Relaxed structures from a DFT study of these cases, among others:
- the reaction In(OCH3)2* + F* + CH3OH(g) → In(OCH3)3* + HF(g) at a top In atom (originally bonded to 6 F) on InF3(01-12)
- the reaction In(OCH3)3* → In vacancy + In(OCH3)3(g) at a top In atom (originally bonded to 6 F) on InF3(01-12)
- the reaction In* + 3 F* → In vacancy + InF3(g) at a top In atom (originally bonded to 6 F) on InF3(01-12)
- the reaction In* + 3 F* + 3 CH3OH(g) → In vacancy + In(OCH3)3(g) + 3 HF(g) at a top In atom (originally bonded to 6 F) on InF3(01-12)
- the vacancy left by removing a top In atom (originally bonded to 6 F) and 3 F on InF3(01-12)
- the etch reaction InF3(s) + 3 CH3OH(g) → In(OCH3)3(g) + 3 HF(g) of bulk InF3 (R-3c)
- gaseous In(OCH3)3
- the reaction In(OCH3)2* + F* + Si(CH3)3(OCH3)(g) → In(OCH3)3* + SiF(CH3)3(g) at a top In atom (originally bonded to 6 F) on InF3(01-12)

They can include metastable forms and reference structures, such as a clean host or a free molecule. Learned potentials proposed many of the starting structures, and made any amorphous part.

A slab (C3F69H9In24O3), relaxed in r2SCAN+rVV10 with the first 24 atoms held:
108
Lattice="11.4597 0 0 5.7299 10.2496 0 0 0 30" pbc="T T F"
F 4.925 1.24 6.003
F 10.655 1.24 6.003
F 7.801 6.435 6
F 13.531 6.436 6
F 10.554 8.828 6.565
F 16.284 8.828 6.565
F 7.689 9.105 6.56
F 13.419 9.105 6.56
F 5.389 3.709 6.727
F 11.118 3.709 6.727
F 2.524 3.971 6.723
F 8.254 3.971 6.723
In 0.406 0.037 7.272
In 6.136 0.037 7.272
F 1.966 1.437 7.312
F 7.696 1.437 7.312
In 3.796 2.465 7.317
In 9.526 2.465 7.317
In 6.662 5.218 7.319
In 12.392 5.218 7.319
F 4.825 6.239 7.313
F 10.555 6.239 7.314
In 9 7.645 7.278
In 14.73 7.645 7.277
F 4.73 0.995 8.485
F 10.46 0.998 8.482
F 7.56 6.717 8.463
F 13.287 6.72 8.463
F 9.616 8.376 9.128
F 15.362 8.371 9.122
F 6.766 9.605 9.143
F 12.499 9.571 9.115
F 3.715 3.336 9.199
F 9.451 3.339 9.201
F 6.619 4.299 9.184
F 12.344 4.303 9.185
F 5.846 6.763 10.514
F 11.56 6.761 10.52
F 3 0.865 10.628
F 8.74 0.871 10.604
F 8.785 5.918 10.624
F 14.52 5.903 10.608
F 5.956 1.759 10.714
F 11.692 1.76 10.727
In 4.089 2.56 11.103
In 9.825 2.562 11.108
In 6.94 5.1 11.09
In 12.669 5.107 11.091
In 15.522 7.643 11.083
In 9.788 7.658 11.092
In 6.938 10.236 11.143
In 12.674 10.229 11.088
F 7.942 8.475 11.549
F 13.659 8.45 11.47
F 5.096 4.296 11.58
F 10.826 4.303 11.59
F 16.596 9.339 11.584
F 10.869 9.356 11.567
F 2.313 3.455 11.672
F 8.05 3.451 11.676
F 7.251 5.871 13.009
F 12.979 5.919 12.997
F 4.445 6.842 12.978
F 10.134 6.923 13.016
F 1.334 0.61 13.147
F 7.123 0.609 13.065
F 4.215 1.81 13.054
F 9.997 1.811 13.057
F 6.337 3.422 13.713
F 12.081 3.469 13.74
F 14.897 9.171 13.708
F 9.232 9.332 13.81
F 3.371 4.036 14.821
In 4.881 2.525 14.889
In 10.66 2.5 14.909
F 9.108 3.913 14.859
In 7.247 4.913 14.851
In 12.966 5.001 14.859
In 4.396 7.703 14.863
In 10.076 7.758 14.914
F 6.223 8.703 14.923
F 11.96 8.721 14.898
In 13.49 10.136 14.907
In 7.761 10.208 15.016
F 5.654 6.178 15.473
F 11.356 6.223 15.471
F 8.523 6.394 15.462
F 14.226 6.521 15.479
F 6.222 1.068 15.635
F 9.012 1.383 15.618
O 11.846 1.029 15.834
O 3.356 1.452 15.796
F 6.109 3.723 16.189
F 11.879 3.779 16.211
F 14.756 8.967 16.195
O 8.922 8.886 16.316
H 10.456 0.305 17.206
C 11.467 0.71 17.183
C 3.156 1.806 17.17
H 2.276 2.445 17.275
H 7.426 7.808 17.299
C 8.404 8.259 17.489
H 4.029 2.34 17.557
H 6.417 10.208 17.593
H 3.033 0.904 17.774
H 11.527 1.604 17.81
H 9.077 7.472 17.832
H 8.317 9.001 18.289

A slab (C3F69H9In24O3), relaxed in r2SCAN+rVV10 with the first 24 atoms held:
108
Lattice="11.4597 0 0 5.7299 10.2496 0 0 0 30" pbc="T T F"
F 4.925 1.24 6.003
F 10.655 1.24 6.003
F 7.801 6.435 6
F 13.531 6.436 6
F 10.554 8.828 6.565
F 16.284 8.828 6.565
F 7.689 9.105 6.56
F 13.419 9.105 6.56
F 5.389 3.709 6.727
F 11.118 3.709 6.727
F 2.524 3.971 6.723
F 8.254 3.971 6.723
In 0.406 0.037 7.272
In 6.136 0.037 7.272
F 1.966 1.437 7.312
F 7.696 1.437 7.312
In 3.796 2.465 7.317
In 9.526 2.465 7.317
In 6.662 5.218 7.319
In 12.392 5.218 7.319
F 4.825 6.239 7.313
F 10.555 6.239 7.314
In 9 7.645 7.278
In 14.73 7.645 7.277
F 4.73 0.995 8.485
F 10.46 0.999 8.483
F 7.559 6.717 8.463
F 13.287 6.72 8.463
F 9.616 8.376 9.128
F 15.362 8.372 9.122
F 6.766 9.607 9.144
F 12.499 9.571 9.116
F 3.715 3.336 9.199
F 9.45 3.339 9.201
F 6.618 4.299 9.184
F 12.343 4.303 9.185
F 5.845 6.763 10.513
F 11.559 6.761 10.52
F 2.999 0.865 10.629
F 8.739 0.871 10.604
F 8.784 5.918 10.624
F 14.519 5.904 10.608
F 5.956 1.759 10.714
F 11.691 1.76 10.729
In 4.088 2.56 11.104
In 9.824 2.563 11.108
In 6.939 5.101 11.09
In 12.668 5.107 11.091
In 15.521 7.643 11.082
In 9.787 7.659 11.091
In 6.937 10.237 11.144
In 12.673 10.23 11.088
F 7.94 8.474 11.547
F 13.659 8.451 11.472
F 5.095 4.297 11.58
F 10.825 4.303 11.59
F 16.595 9.338 11.584
F 10.868 9.356 11.568
F 2.313 3.455 11.672
F 8.048 3.452 11.675
F 7.249 5.872 13.009
F 12.978 5.918 12.997
F 4.444 6.843 12.977
F 10.132 6.923 13.015
F 1.33 0.607 13.149
F 7.125 0.61 13.065
F 4.215 1.807 13.053
F 9.992 1.812 13.058
F 6.337 3.422 13.713
F 12.081 3.467 13.739
F 14.901 9.175 13.711
F 9.226 9.33 13.809
F 3.37 4.034 14.815
In 4.881 2.525 14.887
In 10.659 2.499 14.909
F 9.103 3.909 14.866
In 7.245 4.913 14.852
In 12.964 4.999 14.857
In 4.392 7.701 14.863
In 10.076 7.759 14.912
F 6.214 8.709 14.938
F 11.958 8.726 14.895
In 13.491 10.138 14.908
In 7.761 10.208 15.02
F 5.653 6.178 15.47
F 11.357 6.226 15.469
F 8.521 6.396 15.461
F 14.227 6.515 15.48
F 6.226 1.072 15.636
F 9.024 1.374 15.626
O 11.859 1.043 15.841
O 3.356 1.455 15.798
F 6.103 3.726 16.188
F 11.872 3.784 16.21
F 14.744 8.957 16.195
O 8.927 8.888 16.316
H 10.531 0.133 17.167
C 11.457 0.706 17.178
C 3.163 1.808 17.173
H 2.244 2.388 17.291
H 7.442 7.805 17.309
H 4.005 2.406 17.535
C 8.416 8.266 17.493
H 0.776 0.111 17.662
H 3.117 0.905 17.787
H 11.321 1.618 17.767
H 9.1 7.489 17.843
H 8.322 9.014 18.288

A slab (C3F69H9In24O3), relaxed in r2SCAN+rVV10 with the first 24 atoms held:
108
Lattice="11.4597 0 0 5.7299 10.2496 0 0 0 30" pbc="T T F"
F 4.925 1.24 6.003
F 10.655 1.24 6.003
F 7.801 6.435 6
F 13.531 6.436 6
F 10.554 8.828 6.565
F 16.284 8.828 6.565
F 7.689 9.105 6.56
F 13.419 9.105 6.56
F 5.389 3.709 6.727
F 11.118 3.709 6.727
F 2.524 3.971 6.723
F 8.254 3.971 6.723
In 0.406 0.037 7.272
In 6.136 0.037 7.272
F 1.966 1.437 7.312
F 7.696 1.437 7.312
In 3.796 2.465 7.317
In 9.526 2.465 7.317
In 6.662 5.218 7.319
In 12.392 5.218 7.319
F 4.825 6.239 7.313
F 10.555 6.239 7.314
In 9 7.645 7.278
In 14.73 7.645 7.277
F 4.728 0.991 8.483
F 10.455 0.996 8.481
F 7.559 6.719 8.463
F 13.292 6.714 8.465
F 9.628 8.38 9.121
F 15.36 8.372 9.123
F 6.767 9.62 9.146
F 12.495 9.566 9.117
F 3.713 3.321 9.208
F 9.451 3.337 9.202
F 6.619 4.296 9.183
F 12.346 4.293 9.18
F 5.836 6.744 10.505
F 11.556 6.751 10.5
F 8.736 0.863 10.605
F 8.789 5.9 10.611
F 14.522 5.897 10.609
F 3.012 0.849 10.655
F 5.948 1.746 10.719
F 11.692 1.753 10.728
In 4.088 2.553 11.12
In 9.824 2.554 11.105
In 6.942 5.095 11.092
In 12.669 5.102 11.08
In 9.783 7.647 11.076
In 15.523 7.639 11.08
In 12.67 10.219 11.089
In 6.94 10.233 11.155
F 7.919 8.442 11.483
F 13.66 8.445 11.476
F 5.1 4.286 11.593
F 10.831 4.292 11.59
F 10.874 9.332 11.588
F 16.597 9.335 11.586
F 8.046 3.441 11.674
F 2.314 3.453 11.678
F 7.265 5.872 13.008
F 12.975 5.926 12.98
F 4.45 6.855 12.979
F 10.146 6.88 12.986
F 7.126 0.623 13.059
F 4.221 1.799 13.081
F 9.997 1.814 13.059
F 1.336 0.631 13.153
F 6.344 3.434 13.731
F 12.095 3.465 13.743
F 9.095 9.231 13.738
F 14.911 9.192 13.707
F 3.365 4.041 14.811
In 12.966 5.018 14.842
F 11.943 8.745 14.849
In 4.888 2.544 14.907
In 10.657 2.508 14.907
F 9.11 3.928 14.854
In 7.253 4.935 14.864
In 4.411 7.726 14.861
In 10.069 7.741 14.864
F 6.237 8.73 14.932
In 13.489 10.143 14.897
In 7.786 10.233 15.025
F 5.64 6.178 15.457
F 11.373 6.248 15.459
F 8.514 6.422 15.482
F 14.233 6.535 15.457
F 6.213 1.062 15.642
F 9.012 1.389 15.616
O 11.865 1.049 15.837
O 3.359 1.494 15.855
F 6.116 3.736 16.204
F 11.84 3.818 16.198
F 14.743 8.974 16.191
O 9.013 8.915 16.268
H 2.153 2.768 16.997
C 2.997 2.088 17.112
H 10.467 0.287 17.181
C 11.484 0.677 17.171
H 3.851 2.635 17.524
H 10.29 9.978 17.528
H 6.422 10.142 17.542
C 9.577 9.149 17.551
H 2.727 1.312 17.83
H 11.561 1.541 17.838
H 10.093 8.248 17.898
H 8.788 9.372 18.275
